Relaxed surfaces of LaSP (Pnma)

Miller indices refer to the conventional cell with roughly a = 5.7 Å, b = 5.6 Å, c = 17.3 Å. A slab's termination, or an adsorbate's site, needn't be the most stable one. Unless it was free, the lattice is the bulk crystal's, which may come from another functional.

A (001) slab (8 La, 8 P and 8 S atoms), relaxed in r2SCAN+rVV10:
24
Lattice="5.6152 0 0 0 5.7098 0 0 0 30.7972" pbc="T T F"
S 4.211 2.783 7.799
S 1.404 5.646 7.883
La 1.404 2.778 8.481
La 4.211 5.628 8.777
P 0.274 3.923 11.025
P 2.534 3.923 11.025
P 3.079 1.765 11.14
P 5.344 1.765 11.14
La 1.404 0.089 13.452
La 4.211 2.952 13.666
S 4.211 0.071 14.192
S 1.404 2.935 14.346
S 1.404 0.08 16.451
S 4.211 2.926 16.605
La 4.211 0.097 17.131
La 1.404 2.944 17.346
P 3.079 4.62 19.657
P 5.344 4.62 19.657
P 0.274 1.068 19.772
P 2.534 1.068 19.772
La 4.211 2.773 22.02
La 1.404 5.633 22.316
S 1.404 2.791 22.914
S 4.211 5.638 22.999

A (101) slab (16 La, 16 P and 16 S atoms), relaxed in r2SCAN+rVV10:
48
Lattice="5.6152 0 0 0 18.18 0 0 0 25.1822" pbc="T T F"
S 1.404 12.55 7.971
S 4.211 3.488 8.075
La 4.211 13.149 8.153
La 1.404 4.117 8.29
S 4.211 10.406 8.769
S 1.404 1.39 8.941
P 3.082 6.888 8.879
P 5.341 6.888 8.879
La 1.404 9.722 8.927
P 3.095 16.074 8.867
P 5.328 16.074 8.867
La 4.211 0.716 9.076
La 1.404 13.939 10.635
La 4.211 4.913 10.821
P 0.276 7.686 10.874
P 2.531 7.686 10.874
S 4.211 13.258 10.922
P 0.272 16.683 10.925
P 2.535 16.683 10.925
S 1.404 4.247 11.062
S 1.404 11.095 11.471
S 4.211 2.058 11.606
La 4.211 10.353 11.718
La 1.404 1.338 11.88
La 4.211 15.049 13.302
La 1.404 6.034 13.464
S 1.404 14.329 13.576
S 4.211 5.292 13.711
S 4.211 12.14 14.12
S 1.404 3.128 14.261
P 3.084 8.701 14.308
P 5.339 8.701 14.308
P 3.08 17.884 14.257
P 5.343 17.884 14.257
La 1.404 11.474 14.361
La 4.211 2.448 14.547
La 1.404 15.671 16.106
S 4.211 14.997 16.241
P 0.287 0.312 16.315
P 2.52 0.312 16.315
La 4.211 6.665 16.255
P 0.274 9.498 16.303
P 2.533 9.498 16.303
S 1.404 5.981 16.413
La 4.211 12.27 16.893
La 1.404 3.238 17.029
S 1.404 12.899 17.108
S 4.211 3.837 17.212

A (100) slab (16 La, 16 P and 16 S atoms), relaxed in r2SCAN+rVV10:
48
Lattice="5.6152 0 0 0 17.2601 0 0 0 26.3647" pbc="T T F"
P 3.089 8.61 7.91
P 5.333 8.61 7.91
S 1.404 14.228 8.708
S 4.211 3.048 8.839
La 1.404 11.145 8.755
S 4.211 11.915 8.822
La 4.211 6.073 8.938
S 1.404 5.341 9.009
La 4.211 14.653 9.038
La 1.404 2.596 9.204
P 0.269 8.675 10.047
P 2.538 8.675 10.047
P 3.084 0.053 10.654
P 5.339 0.053 10.654
La 4.211 10.958 11.597
S 1.404 11.745 11.628
S 4.211 13.985 11.73
La 1.404 14.678 11.686
S 4.211 5.511 11.786
La 1.404 6.294 11.78
La 4.211 2.577 11.891
S 1.404 3.264 11.903
P 0.272 17.211 12.812
P 2.535 17.211 12.812
P 3.08 8.581 13.553
P 5.343 8.581 13.553
La 1.404 11.207 14.473
S 4.211 11.894 14.461
S 1.404 5.355 14.634
S 1.404 14.141 14.578
La 4.211 14.924 14.585
S 4.211 3.115 14.736
La 4.211 6.048 14.678
La 1.404 2.328 14.767
P 0.276 8.683 15.711
P 2.531 8.683 15.711
P 3.077 0.045 16.317
P 5.346 0.045 16.317
La 4.211 11.226 17.16
La 1.404 6.023 17.327
S 4.211 13.971 17.356
La 1.404 14.703 17.426
S 1.404 3.285 17.543
S 1.404 11.678 17.526
La 4.211 2.515 17.609
S 4.211 5.598 17.657
P 0.282 17.24 18.455
P 2.526 17.24 18.455

A (001) slab (16 La, 16 P and 16 S atoms), relaxed in r2SCAN+rVV10 with the first 24 atoms held:
48
Lattice="5.6152 0 0 0 5.7098 0 0 0 48.0573" pbc="T T F"
S 1.404 0.089 16.45
S 4.211 2.934 16.605
La 4.211 0.104 17.131
La 1.404 2.954 17.346
P 3.082 4.63 19.662
P 5.341 4.63 19.662
P 0.274 1.08 19.765
P 2.533 1.08 19.765
La 4.211 2.756 22.081
La 1.404 5.605 22.296
S 1.404 2.776 22.822
S 4.211 5.621 22.977
S 4.211 2.766 25.08
S 1.404 5.631 25.235
La 1.404 2.75 25.761
La 4.211 5.611 25.976
P 0.274 3.935 28.292
P 2.533 3.935 28.292
P 3.082 1.775 28.395
P 5.341 1.775 28.395
La 1.404 0.099 30.711
La 4.211 2.959 30.926
S 4.211 0.079 31.452
S 1.404 2.944 31.607
S 4.211 2.783 7.799
S 1.404 5.646 7.883
La 1.404 2.778 8.481
La 4.211 5.628 8.777
P 0.274 3.923 11.025
P 2.534 3.923 11.025
P 3.079 1.765 11.14
P 5.344 1.765 11.14
La 1.404 0.089 13.452
La 4.211 2.952 13.666
S 4.211 0.071 14.192
S 1.404 2.935 14.346
S 1.404 0.08 33.711
S 4.211 2.926 33.865
La 4.211 0.097 34.391
La 1.404 2.944 34.606
P 3.079 4.62 36.917
P 5.344 4.62 36.917
P 0.274 1.068 37.032
P 2.534 1.068 37.032
La 4.211 2.773 39.281
La 1.404 5.633 39.576
S 1.404 2.791 40.174
S 4.211 5.638 40.259
